Relaxed structures: Pm-3m BaSnO3(110) on P21/c SrBiO3(010)

2 cells of BaSnO3(110) on 1 of SrBiO3(010), with [1-10] along [100]; the film is strained by +2.8% and +1.8% in the plane and −1.2% along its normal. The learned potential PET-MAD placed the film on the substrate, for up to three pairs of terminations. DFT then relaxed up to 6 Å on each side of the interface, with the rest of the substrate held and the rest of the film rigid, and the same atoms of each slab alone.

The interface (14 Ba, 16 Bi, 90 O, 14 Sn and 16 Sr atoms), relaxed in r2SCAN+rVV10:
150
Lattice="5.9366 0 0 0 8.4787 0 0 0 57.6" pbc="T T F"
O 2.196 4.132 6.983
O 2.017 0.178 7.056
O 5.594 2.022 7.641
Bi 0.302 4.194 7.73
Sr 3.011 6.359 7.653
Bi 0.252 0.072 8.038
Sr 3.162 2.161 8.029
O 0.532 6.455 8.097
O 4.297 8.163 8.884
O 4.075 4.813 9.273
O 1.095 3.921 9.747
O 0.988 0.391 9.919
O 3.486 2.247 10.62
Sr 5.824 6.309 10.596
Bi 2.954 0.021 10.944
Bi 2.941 4.277 10.898
Sr 0.01 2.209 11.241
O 2.315 6.28 11.205
O 4.687 4.677 12.085
O 4.83 7.989 12.22
O 1.862 3.75 12.671
O 1.718 0.437 12.805
O 5.32 2.019 13.72
Sr 3.046 6.366 13.665
Bi 0 0 13.975
Bi 0 4.239 13.975
O 0.617 6.46 14.231
Sr 2.891 2.113 14.285
O 4.218 8.042 15.146
O 4.075 4.729 15.28
O 1.107 0.489 15.731
O 1.25 3.802 15.865
Sr 5.859 6.352 16.726
O 3.585 2.22 16.78
Bi 2.968 0 17.036
Bi 2.968 4.239 17.036
Sr 0.078 2.127 17.346
O 2.352 6.259 17.291
O 4.687 4.677 18.206
O 4.83 7.989 18.34
O 1.862 3.75 18.791
O 1.718 0.437 18.925
O 5.32 2.019 19.841
Sr 3.046 6.366 19.786
Bi 0 0 20.096
Bi 0 4.239 20.096
Sr 2.891 2.113 20.406
O 0.617 6.46 20.351
O 4.218 8.042 21.266
O 4.075 4.729 21.401
O 1.107 0.489 21.852
O 1.25 3.802 21.986
Sr 5.859 6.352 22.846
O 3.585 2.22 22.901
Bi 2.968 0 23.156
Bi 2.968 4.239 23.156
O 2.352 6.259 23.412
Sr 0.078 2.127 23.466
O 4.687 4.677 24.327
O 4.83 7.989 24.461
O 1.862 3.75 24.912
O 1.718 0.437 25.046
Sr 3.072 6.352 25.915
O 5.31 2.025 25.961
Bi 0.029 4.267 26.223
Bi 0.006 8.477 26.211
Sr 2.881 2.103 26.511
O 0.669 6.482 26.567
O 4.249 8.035 27.361
O 4.169 4.743 27.613
O 1.088 0.571 27.921
O 1.31 3.747 27.992
O 3.462 2.235 29.177
Bi 2.926 4.266 29.241
Sr 5.824 6.418 29.163
Bi 2.906 8.466 29.208
O 2.409 6.273 29.454
Sr 0.03 2.14 29.554
O 4.63 4.519 30.591
O 4.648 8.268 30.656
O 1.505 0.298 30.875
O 1.552 3.908 30.856
O 5.727 2.16 32.203
Sn 0.013 4.268 32.202
O 0.203 6.345 32.208
Ba 2.982 6.38 32.21
Sn 0.013 8.466 32.208
Ba 2.979 2.105 32.269
O 4.41 4.344 33.59
O 4.423 8.401 33.609
O 1.464 0.072 33.686
O 1.461 4.175 33.681
Sn 2.972 0.001 35.091
Ba 0.004 2.13 35.082
O 3.028 2.127 35.083
Sn 2.971 4.253 35.081
Ba 0.013 6.363 35.085
O 2.931 6.366 35.093
O 1.489 0.007 36.519
O 4.457 0.007 36.519
O 1.489 4.247 36.519
O 4.457 4.247 36.519
Sn 0.005 0.007 37.959
O 0.005 2.127 37.959
Ba 2.973 2.127 37.959
Sn 0.005 4.247 37.959
O 0.005 6.366 37.959
Ba 2.973 6.366 37.959
O 1.489 0.007 39.399
O 4.457 0.007 39.399
O 1.489 4.247 39.399
O 4.457 4.247 39.399
Sn 2.973 0.007 40.839
Ba 0.005 2.127 40.839
O 2.973 2.127 40.839
Sn 2.973 4.247 40.839
Ba 0.005 6.366 40.839
O 2.973 6.366 40.839
O 1.489 0.007 42.278
O 4.457 0.007 42.278
O 1.489 4.247 42.278
O 4.457 4.247 42.278
Sn 0.005 0.007 43.718
O 0.005 2.127 43.718
Ba 2.973 2.127 43.718
Sn 0.005 4.247 43.718
O 0.005 6.366 43.718
Ba 2.973 6.366 43.718
O 1.489 0.007 45.158
O 4.457 0.007 45.158
O 1.489 4.247 45.158
O 4.457 4.247 45.158
Sn 2.963 0.006 46.61
O 2.991 2.127 46.619
Ba 5.914 2.124 46.553
Sn 2.963 4.246 46.61
O 2.991 6.367 46.619
Ba 5.914 6.363 46.553
O 1.329 0.006 47.829
O 1.329 4.246 47.829
O 4.251 0.005 48.279
O 4.251 4.245 48.279
Sn 0.045 0.006 49.384
O 5.687 2.124 49.415
Sn 0.045 4.246 49.384
O 5.687 6.364 49.415
Ba 2.773 2.126 49.631
Ba 2.773 6.365 49.631
O 1.54 0.005 50.633
O 1.54 4.244 50.633

The strained slab of Pm-3m BaSnO3(110) alone (14 Ba, 42 O and 14 Sn atoms), relaxed in r2SCAN+rVV10:
70
Lattice="5.9366 0 0 0 8.4787 0 0 0 33.6" pbc="T T F"
O 1.536 0.006 7.006
O 1.537 4.245 7.006
Ba 2.786 2.126 7.997
Ba 2.785 6.365 7.994
O 5.713 2.126 8.236
O 5.716 6.365 8.236
Sn 0.055 0.006 8.256
Sn 0.055 4.245 8.256
O 4.272 0.005 9.38
O 4.272 4.246 9.38
O 1.34 0.007 9.81
O 1.34 4.245 9.81
Sn 2.968 0.006 11.026
O 2.992 2.126 11.028
Sn 2.968 4.246 11.026
O 2.991 6.365 11.029
Ba 5.919 2.126 11.077
Ba 5.918 6.365 11.076
O 1.49 0.006 12.481
O 4.458 0.006 12.481
O 1.49 4.246 12.481
O 4.458 4.246 12.481
Sn 0.006 0.006 13.921
O 0.006 2.126 13.921
Ba 2.974 2.126 13.921
Sn 0.006 4.246 13.921
O 0.006 6.366 13.921
Ba 2.974 6.366 13.921
O 1.49 0.006 15.361
O 4.458 0.006 15.361
O 1.49 4.246 15.361
O 4.458 4.246 15.361
Sn 2.974 0.006 16.801
Ba 0.006 2.126 16.801
O 2.974 2.126 16.801
Sn 2.974 4.246 16.801
Ba 0.006 6.366 16.801
O 2.974 6.366 16.801
O 1.49 0.006 18.241
O 4.458 0.006 18.241
O 1.49 4.246 18.241
O 4.458 4.246 18.241
Sn 0.006 0.006 19.68
O 0.006 2.126 19.68
Ba 2.974 2.126 19.68
Sn 0.006 4.246 19.68
O 0.006 6.366 19.68
Ba 2.974 6.366 19.68
O 1.49 0.006 21.12
O 4.458 0.006 21.12
O 1.49 4.246 21.12
O 4.458 4.246 21.12
Ba 5.915 2.123 22.515
Ba 5.915 6.362 22.515
Sn 2.964 0.006 22.573
O 2.992 2.126 22.581
Sn 2.964 4.245 22.573
O 2.992 6.366 22.581
O 1.33 0.006 23.791
O 1.33 4.245 23.791
O 4.252 0.005 24.241
O 4.252 4.244 24.241
Sn 0.046 0.005 25.346
Sn 0.046 4.245 25.346
O 5.688 2.124 25.377
O 5.688 6.363 25.377
Ba 2.774 2.125 25.593
Ba 2.774 6.365 25.593
O 1.541 0.004 26.595
O 1.541 4.243 26.595

The interface (14 Ba, 16 Bi, 90 O, 14 Sn and 16 Sr atoms), relaxed in r2SCAN+rVV10:
150
Lattice="5.9366 0 0 0 8.4787 0 0 0 57.6" pbc="T T F"
O 4.599 4.269 6.767
O 1.898 3.98 7.055
Sr 3.134 6.045 7.554
Bi 0.159 0.109 8.001
Bi 0.197 4.249 8.047
Sr 3.337 2.408 8.102
O 0.584 6.333 8.245
O 4.066 8.331 8.304
O 5.718 2.246 8.574
O 4.115 4.814 9.412
O 0.832 0.131 10.006
O 1.094 4.112 10.033
O 3.363 2.263 10.707
Sr 5.891 6.328 10.766
Bi 2.847 0.009 11.032
Bi 2.949 4.298 11.063
Sr 5.91 2.176 11.209
O 2.368 6.308 11.39
O 4.687 4.677 12.201
O 4.83 7.989 12.335
O 1.862 3.75 12.786
O 1.718 0.437 12.921
O 5.32 2.019 13.836
Sr 3.046 6.366 13.781
Bi 0 0 14.091
Bi 0 4.239 14.091
O 0.617 6.46 14.346
Sr 2.891 2.113 14.401
O 4.218 8.042 15.262
O 4.075 4.729 15.396
O 1.107 0.489 15.847
O 1.25 3.802 15.981
Sr 5.859 6.352 16.841
O 3.585 2.22 16.896
Bi 2.968 0 17.151
Bi 2.968 4.239 17.151
O 2.352 6.259 17.407
Sr 0.078 2.127 17.461
O 4.687 4.677 18.322
O 4.83 7.989 18.456
O 1.862 3.75 18.907
O 1.718 0.437 19.041
Sr 3.046 6.366 19.902
O 5.32 2.019 19.956
Bi 0 0 20.212
Bi 0 4.239 20.212
Sr 2.891 2.113 20.522
O 0.617 6.46 20.467
O 4.218 8.042 21.382
O 4.075 4.729 21.516
O 1.107 0.489 21.967
O 1.25 3.802 22.102
O 3.585 2.22 23.017
Sr 5.859 6.352 22.962
Bi 2.968 0 23.272
Bi 2.968 4.239 23.272
O 2.352 6.259 23.527
Sr 0.078 2.127 23.582
O 4.687 4.677 24.442
O 4.83 7.989 24.577
O 1.862 3.75 25.028
O 1.718 0.437 25.162
Sr 3.096 6.34 26.01
O 5.549 2.019 26.322
Bi 0.031 8.42 26.322
Sr 3.057 2.032 26.368
Bi 0.028 4.341 26.477
O 0.68 6.45 26.524
O 4.239 8.068 27.337
O 4.012 4.723 27.74
O 1.109 0.183 28.341
O 0.831 4.274 28.561
O 3.022 2.194 28.693
Sr 5.543 2.128 29.11
Sr 5.558 6.602 29.117
Bi 2.819 4.188 29.534
Bi 2.536 0.457 29.902
O 4.497 0.125 30.025
O 1.563 7.158 30.711
O 1.379 1.936 30.916
O 4.168 2.79 31.098
O 4.248 6.062 31.078
Sn 2.785 6.56 32.35
Ba 5.669 0.221 32.443
O 2.94 0.28 32.399
Sn 2.751 2.42 32.484
O 2.357 4.484 32.537
Ba 5.642 4.453 32.513
O 1.215 2.232 33.838
O 1.22 6.736 33.753
O 4.201 2.445 33.938
O 4.187 6.548 33.905
Ba 2.745 0.226 35.282
O 5.663 0.241 35.324
Sn 5.717 2.357 35.319
Ba 2.735 4.51 35.328
O 5.776 4.494 35.306
Sn 5.718 6.613 35.287
O 1.264 2.368 36.738
O 4.233 2.368 36.738
O 1.264 6.607 36.738
O 4.232 6.607 36.738
O 2.748 0.248 38.178
Ba 5.717 0.248 38.178
Sn 2.748 2.368 38.178
O 2.748 4.487 38.178
Ba 5.717 4.487 38.178
Sn 2.748 6.607 38.178
O 1.264 2.368 39.617
O 4.233 2.368 39.617
O 1.264 6.607 39.617
O 4.232 6.607 39.617
Ba 2.748 0.248 41.057
O 5.717 0.248 41.057
Sn 5.717 2.368 41.057
Ba 2.748 4.487 41.057
O 5.717 4.487 41.057
Sn 5.717 6.607 41.057
O 1.264 2.368 42.497
O 4.233 2.368 42.497
O 1.264 6.607 42.497
O 4.232 6.607 42.497
O 2.748 0.248 43.937
Ba 5.717 0.248 43.937
Sn 2.748 2.368 43.937
O 2.748 4.487 43.937
Ba 5.717 4.487 43.937
Sn 2.748 6.607 43.937
O 1.264 2.368 45.377
O 4.233 2.368 45.377
O 1.264 6.607 45.377
O 4.232 6.607 45.377
Ba 2.721 0.245 46.772
O 5.734 0.248 46.838
Sn 5.706 2.367 46.829
Ba 2.721 4.484 46.772
O 5.734 4.488 46.838
Sn 5.706 6.606 46.829
O 4.072 2.367 48.048
O 4.072 6.606 48.048
O 1.058 2.366 48.497
O 1.058 6.605 48.497
O 2.494 0.245 49.633
Sn 2.789 2.367 49.603
O 2.494 4.485 49.633
Sn 2.789 6.606 49.603
Ba 5.516 0.247 49.85
Ba 5.516 4.486 49.85
O 4.283 2.365 50.852
O 4.283 6.604 50.852
